Relaxed structures from a DFT study of CH3NCH2CH2N adsorbed on Al/Ni-terminated NiAl(110)

They can include metastable forms and reference structures, such as a clean host or a free molecule. Learned potentials proposed many of the starting structures, and made any amorphous part.

A slab (Al32C3H7N2Ni32), relaxed in rev-vdW-DF2 with the first 32 atoms held:
76
Lattice="9.9787 0 0 -3.3262 9.408 0 0 0 22.5" pbc="T T F"
Ni 0 0 6
Al 2.495 0 6
Ni 4.989 0 6
Al 7.484 0 6
Al -0.832 2.352 6
Ni 1.663 2.352 6
Al 4.158 2.352 6
Ni 6.652 2.352 6
Ni -1.663 4.704 6
Al 0.832 4.704 6
Ni 3.326 4.704 6
Al 5.821 4.704 6
Al -2.495 7.056 6
Ni 0 7.056 6
Al 2.495 7.056 6
Ni 4.989 7.056 6
Al 0.832 1.176 8.037
Ni 3.326 1.176 8.037
Al 5.821 1.176 8.037
Ni 8.316 1.176 8.037
Ni 0 3.528 8.037
Al 2.495 3.528 8.037
Ni 4.989 3.528 8.037
Al 7.484 3.528 8.037
Al -0.832 5.88 8.037
Ni 1.663 5.88 8.037
Al 4.158 5.88 8.037
Ni 6.653 5.88 8.037
Ni -1.663 8.232 8.037
Al 0.832 8.232 8.037
Ni 3.326 8.232 8.037
Al 5.821 8.232 8.037
Al -0.816 2.356 10.035
Ni 1.662 2.371 10.025
Ni 6.681 2.376 9.987
Ni -1.664 4.71 10.019
Al 0.836 4.706 10.041
Al 5.824 4.704 10.036
Ni 4.988 7.039 10.018
Al 7.469 7.027 10.01
Ni -3.285 9.402 10.047
Al 4.176 9.402 10.03
Al 2.525 0.018 10.126
Al 4.154 2.325 10.103
Ni 3.333 4.667 10.059
Al 2.494 7.033 10.051
Ni -0.003 7.068 10.068
Ni 1.647 9.374 10.135
Ni -0.029 3.567 11.926
Ni -1.758 8.101 11.907
Ni 3.362 8.198 11.93
Al 5.958 1.217 12.042
Ni 8.36 1.168 11.953
Ni 5.066 3.574 11.963
Ni 1.686 5.834 11.985
Ni 6.649 5.861 11.974
Al 0.816 1.179 12.114
Ni 3.565 1.102 12.172
Al 2.514 3.509 12.246
Al 7.514 3.528 12.173
Al -0.831 5.852 12.173
Al 4.168 5.862 12.192
Al 5.805 8.211 12.161
Al 0.859 8.115 12.335
N 2.124 1.943 13.257
N 0.615 9.235 13.884
H -1.449 8.848 14.113
H 2.705 9.279 14.28
C 2.681 0.014 14.625
C 2.282 1.493 14.646
C 5.074 0.078 14.789
H 5.099 1.12 15.155
H 1.337 1.625 15.206
H 3.056 2.088 15.162
H -0.553 9.015 15.65
H 1.691 8.809 15.662

A slab (Al32C3H7N2Ni32), relaxed in rev-vdW-DF2 with the first 32 atoms held:
76
Lattice="9.9787 0 0 -3.3262 9.408 0 0 0 22.5" pbc="T T F"
Ni 0 0 6
Al 2.495 0 6
Ni 4.989 0 6
Al 7.484 0 6
Al -0.832 2.352 6
Ni 1.663 2.352 6
Al 4.158 2.352 6
Ni 6.652 2.352 6
Ni -1.663 4.704 6
Al 0.832 4.704 6
Ni 3.326 4.704 6
Al 5.821 4.704 6
Al -2.495 7.056 6
Ni 0 7.056 6
Al 2.495 7.056 6
Ni 4.989 7.056 6
Al 0.832 1.176 8.037
Ni 3.326 1.176 8.037
Al 5.821 1.176 8.037
Ni 8.316 1.176 8.037
Ni 0 3.528 8.037
Al 2.495 3.528 8.037
Ni 4.989 3.528 8.037
Al 7.484 3.528 8.037
Al -0.832 5.88 8.037
Ni 1.663 5.88 8.037
Al 4.158 5.88 8.037
Ni 6.653 5.88 8.037
Ni -1.663 8.232 8.037
Al 0.832 8.232 8.037
Ni 3.326 8.232 8.037
Al 5.821 8.232 8.037
Ni 1.703 2.343 10.014
Al 4.181 2.329 10.036
Al -0.809 2.376 10.027
Al 0.828 4.686 10.008
Ni 8.3 4.721 10.019
Ni -0.015 7.059 10.007
Al 7.478 7.066 10.02
Al 4.175 9.395 10.046
Al 2.516 0.003 10.064
Ni 9.968 0.009 10.05
Ni 6.668 2.302 10.087
Ni 3.357 4.704 10.08
Al 5.824 4.679 10.075
Al 2.499 7.034 10.059
Ni 4.967 7.037 10.13
Ni 1.734 9.374 10.14
Ni 1.576 5.801 11.916
Ni 3.432 1.179 12.004
Ni 5.029 3.412 12.01
Ni 0.036 3.566 11.969
Ni 6.647 5.943 11.951
Ni -1.74 8.238 11.973
Ni 8.509 1.443 12.073
Al 0.694 8.198 12.142
Al 5.757 8.344 12.082
Al 5.977 1.071 12.204
Al 0.938 1.215 12.164
Al 2.521 3.493 12.15
Al 7.495 3.621 12.184
Al -0.869 5.89 12.153
Ni 3.07 7.906 12.242
Al 4.228 5.72 12.377
N 4.203 9.36 12.983
N 3.634 6.795 13.903
H 1.843 5.695 14.233
H 5.601 7.468 14.348
C 4.243 9.138 14.458
C 4.557 7.661 14.678
C 2.561 6.316 14.794
H 8.343 0.365 14.926
H 3.27 9.399 14.914
H 1.999 7.155 15.24
H 2.987 5.702 15.609
H 4.519 7.391 15.748

A slab (Al32C3H7N2Ni32), relaxed in rev-vdW-DF2 with the first 32 atoms held:
76
Lattice="9.9787 0 0 -3.3262 9.408 0 0 0 22.5" pbc="T T F"
Ni 0 0 6
Al 2.495 0 6
Ni 4.989 0 6
Al 7.484 0 6
Al -0.832 2.352 6
Ni 1.663 2.352 6
Al 4.158 2.352 6
Ni 6.652 2.352 6
Ni -1.663 4.704 6
Al 0.832 4.704 6
Ni 3.326 4.704 6
Al 5.821 4.704 6
Al -2.495 7.056 6
Ni 0 7.056 6
Al 2.495 7.056 6
Ni 4.989 7.056 6
Al 0.832 1.176 8.037
Ni 3.326 1.176 8.037
Al 5.821 1.176 8.037
Ni 8.316 1.176 8.037
Ni 0 3.528 8.037
Al 2.495 3.528 8.037
Ni 4.989 3.528 8.037
Al 7.484 3.528 8.037
Al -0.832 5.88 8.037
Ni 1.663 5.88 8.037
Al 4.158 5.88 8.037
Ni 6.653 5.88 8.037
Ni -1.663 8.232 8.037
Al 0.832 8.232 8.037
Ni 3.326 8.232 8.037
Al 5.821 8.232 8.037
Ni 4.968 0.006 10.047
Al 7.488 0.015 10.035
Ni 1.663 2.342 10.047
Al 0.831 4.683 10.037
Ni 8.302 4.72 10.018
Ni 0.006 7.026 10.023
Al 2.504 7.047 10.036
Al -2.494 7.053 10.023
Ni 5.013 7.089 9.998
Al -0.837 9.389 10.028
Ni 0.025 0.02 10.055
Al -0.831 2.365 10.056
Al 4.163 2.365 10.119
Ni 6.644 2.384 10.067
Ni 3.297 4.629 10.137
Al 5.805 4.698 10.08
Ni -1.664 8.159 11.933
Ni 3.402 0.994 11.955
Ni 8.304 1.177 11.979
Ni -0.019 3.583 11.953
Ni 1.686 5.817 11.951
Ni 6.691 5.919 11.963
Al 4.202 5.957 12.023
Ni 3.362 8.244 11.956
Al 5.856 1.149 12.108
Ni 5.062 3.563 12.143
Al 0.884 8.137 12.135
Al 0.753 1.161 12.202
Al 7.514 3.548 12.173
Al -0.807 5.872 12.179
Al 5.839 8.239 12.179
Al 2.535 3.563 12.536
N 2.164 1.799 13.23
N 3.946 3.655 13.928
H 3.989 5.771 14.282
H 4.721 1.723 14.458
C 2.564 1.734 14.635
C 3.926 2.422 14.77
C 4.191 4.813 14.799
H 2.616 0.692 15
H 5.235 4.849 15.156
H 1.816 2.271 15.251
H 3.51 4.801 15.67
H 4.122 2.68 15.824

A slab (Al32C3H7N2Ni32), relaxed in rev-vdW-DF2 with the first 32 atoms held:
76
Lattice="9.9787 0 0 -3.3262 9.408 0 0 0 22.5" pbc="T T F"
Ni 0 0 6
Al 2.495 0 6
Ni 4.989 0 6
Al 7.484 0 6
Al -0.832 2.352 6
Ni 1.663 2.352 6
Al 4.158 2.352 6
Ni 6.652 2.352 6
Ni -1.663 4.704 6
Al 0.832 4.704 6
Ni 3.326 4.704 6
Al 5.821 4.704 6
Al -2.495 7.056 6
Ni 0 7.056 6
Al 2.495 7.056 6
Ni 4.989 7.056 6
Al 0.832 1.176 8.037
Ni 3.326 1.176 8.037
Al 5.821 1.176 8.037
Ni 8.316 1.176 8.037
Ni 0 3.528 8.037
Al 2.495 3.528 8.037
Ni 4.989 3.528 8.037
Al 7.484 3.528 8.037
Al -0.832 5.88 8.037
Ni 1.663 5.88 8.037
Al 4.158 5.88 8.037
Ni 6.653 5.88 8.037
Ni -1.663 8.232 8.037
Al 0.832 8.232 8.037
Ni 3.326 8.232 8.037
Al 5.821 8.232 8.037
Al 2.475 0.011 10.016
Ni 4.956 0.009 10.003
Ni 6.64 2.378 10.049
Al 0.853 4.712 10.042
Ni 3.356 4.71 10.038
Al 5.832 4.717 10.042
Ni 0.01 7.057 9.998
Al 2.501 7.056 10.038
Ni 5.013 7.053 10.049
Al 7.477 7.063 10.047
Al 4.129 9.368 9.985
Ni 1.617 2.335 10.106
Al 4.136 2.361 10.074
Al 9.14 2.356 10.067
Ni -1.655 4.691 10.058
Ni 9.961 0.03 10.192
Ni 8.024 1.029 11.911
Ni -1.605 8.223 11.898
Ni 3.185 1.16 11.982
Ni 5.05 3.569 11.985
Ni 1.708 5.913 11.977
Ni 6.682 5.883 11.991
Ni 3.313 8.222 11.967
Ni 0.197 3.774 12.11
Al -0.807 5.952 12.149
Al 0.843 8.241 12.141
Al 5.662 1.167 12.151
Al 7.551 3.516 12.159
Al 2.579 3.557 12.186
Al 4.192 5.915 12.191
Al 0.609 1.21 12.397
Al 5.848 8.264 12.415
N 8.993 2.432 12.99
N 9.93 0.031 13.952
H -1.585 8.327 14.242
H 7.902 0.379 14.534
C 8.959 2.254 14.467
C 8.911 0.759 14.772
C -2.37 8.815 14.843
H -0.119 2.713 14.915
H 8.079 2.755 14.914
H 1.445 0.164 15.482
H -2.834 8.046 15.484
H 9.094 0.581 15.844

A slab (Al32C3H7N2Ni32), relaxed in rev-vdW-DF2 with the first 32 atoms held:
76
Lattice="9.9787 0 0 -3.3262 9.408 0 0 0 22.5" pbc="T T F"
Ni 0 0 6
Al 2.495 0 6
Ni 4.989 0 6
Al 7.484 0 6
Al -0.832 2.352 6
Ni 1.663 2.352 6
Al 4.158 2.352 6
Ni 6.652 2.352 6
Ni -1.663 4.704 6
Al 0.832 4.704 6
Ni 3.326 4.704 6
Al 5.821 4.704 6
Al -2.495 7.056 6
Ni 0 7.056 6
Al 2.495 7.056 6
Ni 4.989 7.056 6
Al 0.832 1.176 8.037
Ni 3.326 1.176 8.037
Al 5.821 1.176 8.037
Ni 8.316 1.176 8.037
Ni 0 3.528 8.037
Al 2.495 3.528 8.037
Ni 4.989 3.528 8.037
Al 7.484 3.528 8.037
Al -0.832 5.88 8.037
Ni 1.663 5.88 8.037
Al 4.158 5.88 8.037
Ni 6.653 5.88 8.037
Ni -1.663 8.232 8.037
Al 0.832 8.232 8.037
Ni 3.326 8.232 8.037
Al 5.821 8.232 8.037
Ni 1.681 2.344 10.005
Al 4.173 2.346 10.042
Al -0.819 2.376 10.023
Ni -1.668 4.726 10.018
Al 0.838 4.702 10.033
Ni 3.338 4.696 10.002
Al 2.48 7.041 10.028
Ni -0.017 7.06 10.021
Al 7.481 7.057 10.036
Al -0.824 9.398 10.044
Ni 5.037 0.022 10.138
Ni 6.648 2.29 10.135
Al 5.832 4.69 10.051
Ni 4.993 7.062 10.06
Al 4.163 9.4 10.092
Ni 6.638 9.4 10.065
Ni 3.365 1.147 11.939
Ni 5.039 3.479 11.957
Ni 0.048 3.556 11.968
Ni 1.658 5.833 11.969
Ni 6.653 5.906 11.974
Ni -1.693 8.224 11.974
Ni 8.513 1.4 12.051
Al 2.529 3.508 12.132
Ni 3.174 7.968 12.07
Al 5.805 8.239 12.148
Al 0.932 1.201 12.162
Al 7.518 3.588 12.154
Al 4.174 5.765 12.162
Al -0.828 5.879 12.168
Al 0.775 8.184 12.174
Al 5.96 1.038 12.508
N 4.39 9.253 13.008
N 5.804 1.26 14.341
H 3.846 1.996 14.52
C 4.399 9.204 14.499
H 3.867 8.291 14.819
H 5.438 9.148 14.877
C 7.024 1.015 15.087
C 4.767 1.906 15.117
H 7.712 1.891 15.056
H 5.051 2.926 15.448
H 4.531 1.317 16.024
H 6.799 0.826 16.154
